Relaxed structures: Pnnm CuSe2(001) on P63mc GaN(10-10)

1 cell of CuSe2(001) on 2 of GaN(10-10), with [100] along [0001]; the film is strained by +3.5% and +2.7% in the plane and −3.3% along its normal. The learned potential PET-MAD placed the film on the substrate, for up to three pairs of terminations. DFT then relaxed up to 6 Å on each side of the interface, with the rest of the substrate held and the rest of the film rigid, and the same atoms of each slab alone.

The interface (7 Cu, 28 Ga, 28 N and 14 Se atoms), relaxed in r2SCAN+rVV10:
77
Lattice="0 5.1828 0 -6.3647 0 0 0 0 44.8" pbc="T T F"
N -3.182 3.224 7.222
N 0.001 3.224 7.222
Ga -3.184 5.015 7.486
Ga -0.001 5.015 7.486
Ga -4.772 2.605 8.026
Ga -1.59 2.605 8.026
N -4.774 0.658 8.1
N -1.592 0.658 8.1
N -4.773 3.223 9.947
N -1.59 3.223 9.947
Ga -4.774 5.163 10.001
Ga -1.592 5.163 10.001
N -3.184 0.646 10.864
N -0.002 0.646 10.864
Ga -6.364 2.606 10.854
Ga -3.181 2.606 10.854
Ga -3.182 0 12.703
Ga 0 0 12.703
N -3.182 3.23 12.703
N 0 3.23 12.703
N -4.774 0.639 13.622
N -1.591 0.639 13.622
Ga -4.774 2.591 13.622
Ga -1.591 2.591 13.622
Ga -4.774 0 15.459
Ga -1.591 0 15.459
N -4.774 3.23 15.459
N -1.591 3.23 15.459
N -3.182 0.639 16.378
N 0 0.639 16.378
Ga -3.182 2.591 16.378
Ga 0 2.591 16.378
Ga -3.182 0 18.215
Ga 0 0 18.215
N -3.182 3.23 18.215
N 0 3.23 18.215
N -4.774 0.639 19.134
N -1.591 0.639 19.134
Ga -4.774 2.591 19.134
Ga -1.591 2.591 19.134
N -4.772 3.225 20.975
N -1.58 3.226 20.968
Ga -4.769 5.177 20.962
Ga -1.603 5.175 20.961
N -3.184 0.639 21.892
N -0.009 0.628 21.85
Ga -6.363 2.575 21.896
Ga -3.169 2.589 21.876
Ga -3.227 0.002 23.742
N -3.162 3.244 23.698
Ga -6.361 5.156 23.666
N -6.364 3.202 23.752
N -4.832 0.62 24.584
N -1.583 0.66 24.616
Ga -4.739 2.556 24.614
Ga -1.63 2.657 24.752
Se -1.343 4.79 26.245
Cu -5.216 0.285 26.476
Se -3.768 2.267 26.848
Se -0.634 2.923 28.627
Cu -3.077 3.695 28.732
Se -5.387 4.699 28.71
Cu -6.217 1.228 30.334
Se -2.296 0.196 30.365
Se -3.754 2.04 30.526
Se -0.537 2.794 32.228
Cu -3.002 3.719 32.23
Se -5.473 4.657 32.23
Se -2.298 0.203 34.032
Cu -6.19 1.139 34.031
Se -3.712 2.061 34.035
Se -0.619 2.856 35.751
Se -5.398 4.597 35.751
Cu -3.007 3.722 35.96
Cu -6.197 1.133 37.126
Se -2.194 0.295 37.611
Se -3.828 1.968 37.61

The strained slab of Pnnm CuSe2(001) alone (7 Cu and 14 Se atoms), relaxed in r2SCAN+rVV10:
21
Lattice="0 5.1828 0 -6.3647 0 0 0 0 24" pbc="T T F"
Se -2.193 0.205 6.606
Se -3.827 1.892 6.606
Cu -6.195 1.048 7.069
Cu -3.009 3.639 8.268
Se -0.605 2.767 8.471
Se -5.412 4.513 8.469
Se -2.297 0.112 10.185
Cu -6.189 1.048 10.166
Se -3.715 1.979 10.185
Se -0.539 2.707 11.995
Cu -3.004 3.632 11.997
Se -5.475 4.57 11.997
Se -2.3 0.116 13.799
Cu -6.192 1.052 13.798
Se -3.714 1.974 13.802
Se -0.621 2.768 15.518
Se -5.4 4.51 15.518
Cu -3.009 3.635 15.728
Cu -6.199 1.046 16.893
Se -2.196 0.208 17.378
Se -3.83 1.881 17.377
